Relaxed structures: Fm-3m SrCl2(111) on R-3m RbHoSe2(0001)

3 cells of SrCl2(111) on 4 of RbHoSe2(0001), with [11-2] along [1-210]; the film is strained by −2.1% and −2.1% in the plane and +2.8% along its normal. The learned potential PET-MAD placed the film on the substrate, for up to three pairs of terminations. DFT then relaxed up to 6 Å on each side of the interface, with the rest of the substrate held and the rest of the film rigid, and the same atoms of each slab alone.

The interface (30 Cl, 12 Ho, 12 Rb, 24 Se and 15 Sr atoms), relaxed in r2SCAN+rVV10:
93
Lattice="-8.3524 0 0 4.1762 -7.2334 0 0 0 60.48" pbc="T T F"
Rb -2.105 -3.631 7.797
Rb -4.193 -0.014 7.797
Se -4.188 -4.83 9.919
Se 0.01 -4.817 9.914
Se -6.276 -1.213 9.919
Se -2.079 -1.201 9.914
Ho -2.108 -6.039 11.489
Ho 2.1 -6.023 11.48
Ho -4.196 -2.423 11.489
Ho 0.012 -2.407 11.48
Se -2.088 -3.617 13.063
Se 2.088 -3.617 13.063
Se -4.176 0 13.063
Se 0 0 13.063
Rb -4.176 -4.822 15.46
Rb 0 -4.822 15.46
Rb -6.264 -1.206 15.46
Rb -2.088 -1.206 15.46
Se -2.088 -6.028 17.858
Se 2.088 -6.028 17.858
Se -4.176 -2.411 17.858
Se 0 -2.411 17.858
Ho -2.088 -3.617 19.41
Ho 2.088 -3.617 19.41
Ho -4.176 0 19.41
Ho 0 0 19.41
Se -4.176 -4.822 20.961
Se 0 -4.822 20.961
Se -6.264 -1.206 20.961
Se -2.088 -1.206 20.961
Rb -2.088 -6.028 23.359
Rb 2.088 -6.028 23.359
Rb -4.176 -2.411 23.359
Rb 0 -2.411 23.359
Se -4.171 -7.224 25.756
Se -0.001 -7.231 25.763
Se -6.257 -3.611 25.755
Se -2.095 -3.614 25.771
Ho -4.2 -4.827 27.316
Ho 0.02 -4.805 27.306
Ho -6.281 -1.209 27.305
Ho -2.068 -1.186 27.313
Se -2.108 -6.03 28.847
Se 2.098 -6.014 28.876
Se -4.194 -2.409 28.862
Se 0.025 -2.392 28.86
Rb -0.029 -7.204 30.929
Rb -2.056 -3.599 30.893
Cl 0.707 -4.565 33.72
Cl -3.364 -2.088 33.74
Cl -3.332 -6.89 33.77
Sr -6.199 -2.111 34.831
Sr 2.22 -6.903 34.883
Sr -1.989 -4.542 34.987
Cl -4.799 -4.484 35.946
Cl -0.574 -6.963 35.972
Cl -0.597 -2.101 35.951
Cl 2.198 -6.919 37.946
Cl -6.178 -2.106 37.946
Cl -1.996 -4.519 37.965
Sr -0.599 -6.926 39.006
Sr -4.776 -4.514 39.006
Sr -0.599 -2.103 39.006
Cl -3.384 -6.926 40.065
Cl 0.792 -4.515 40.065
Cl -3.384 -2.104 40.065
Cl -0.6 -6.926 42.079
Cl -4.776 -4.515 42.079
Cl -0.6 -2.104 42.079
Sr -3.384 -6.926 43.139
Sr 0.793 -4.514 43.139
Sr -3.384 -2.103 43.139
Cl 2.184 -6.926 44.199
Cl -1.992 -4.515 44.199
Cl -6.168 -2.104 44.199
Cl -3.384 -6.926 46.212
Cl 0.792 -4.515 46.212
Cl -3.384 -2.104 46.212
Sr 2.185 -6.926 47.272
Sr -1.992 -4.514 47.272
Sr -6.168 -2.103 47.272
Cl -0.602 -6.927 48.327
Cl -4.778 -4.516 48.327
Cl -0.602 -2.105 48.327
Cl 2.194 -6.921 50.323
Cl -1.982 -4.51 50.323
Cl -6.159 -2.099 50.323
Sr -0.592 -6.923 51.381
Sr -4.768 -4.512 51.381
Sr -0.592 -2.101 51.381
Cl -3.373 -6.919 52.546
Cl 0.804 -4.508 52.546
Cl -3.373 -2.097 52.546

The strained slab of Fm-3m SrCl2(111) alone (30 Cl and 15 Sr atoms), relaxed in r2SCAN+rVV10:
45
Lattice="-8.3524 0 0 4.1762 -7.2334 0 0 0 32" pbc="T T F"
Cl -3.381 -6.919 6.594
Cl 0.795 -4.508 6.594
Cl -3.381 -2.096 6.594
Sr 2.187 -6.918 7.757
Sr -1.99 -4.507 7.757
Sr -6.166 -2.096 7.757
Cl -0.598 -6.918 8.814
Cl -4.774 -4.507 8.814
Cl -0.598 -2.096 8.814
Cl 2.187 -6.918 10.811
Cl -1.99 -4.507 10.811
Cl -6.166 -2.096 10.811
Sr -0.597 -6.918 11.866
Sr -4.774 -4.507 11.866
Sr -0.597 -2.096 11.866
Cl -3.382 -6.919 12.925
Cl 0.794 -4.507 12.925
Cl -3.382 -2.096 12.925
Cl -0.598 -6.919 14.939
Cl -4.774 -4.508 14.939
Cl -0.598 -2.096 14.939
Sr -3.381 -6.918 15.999
Sr 0.795 -4.507 15.999
Sr -3.381 -2.096 15.999
Cl 2.186 -6.919 17.058
Cl -1.99 -4.507 17.058
Cl -6.166 -2.096 17.058
Cl -3.382 -6.919 19.072
Cl 0.795 -4.508 19.072
Cl -3.382 -2.096 19.072
Sr 2.187 -6.918 20.132
Sr -1.989 -4.507 20.132
Sr -6.166 -2.096 20.132
Cl -0.6 -6.919 21.187
Cl -4.776 -4.508 21.187
Cl -0.6 -2.097 21.187
Cl 2.196 -6.914 23.183
Cl -1.98 -4.503 23.183
Cl -6.157 -2.092 23.183
Sr -0.59 -6.916 24.241
Sr -4.766 -4.505 24.241
Sr -0.59 -2.094 24.241
Cl -3.37 -6.911 25.406
Cl 0.806 -4.5 25.406
Cl -3.371 -2.089 25.406
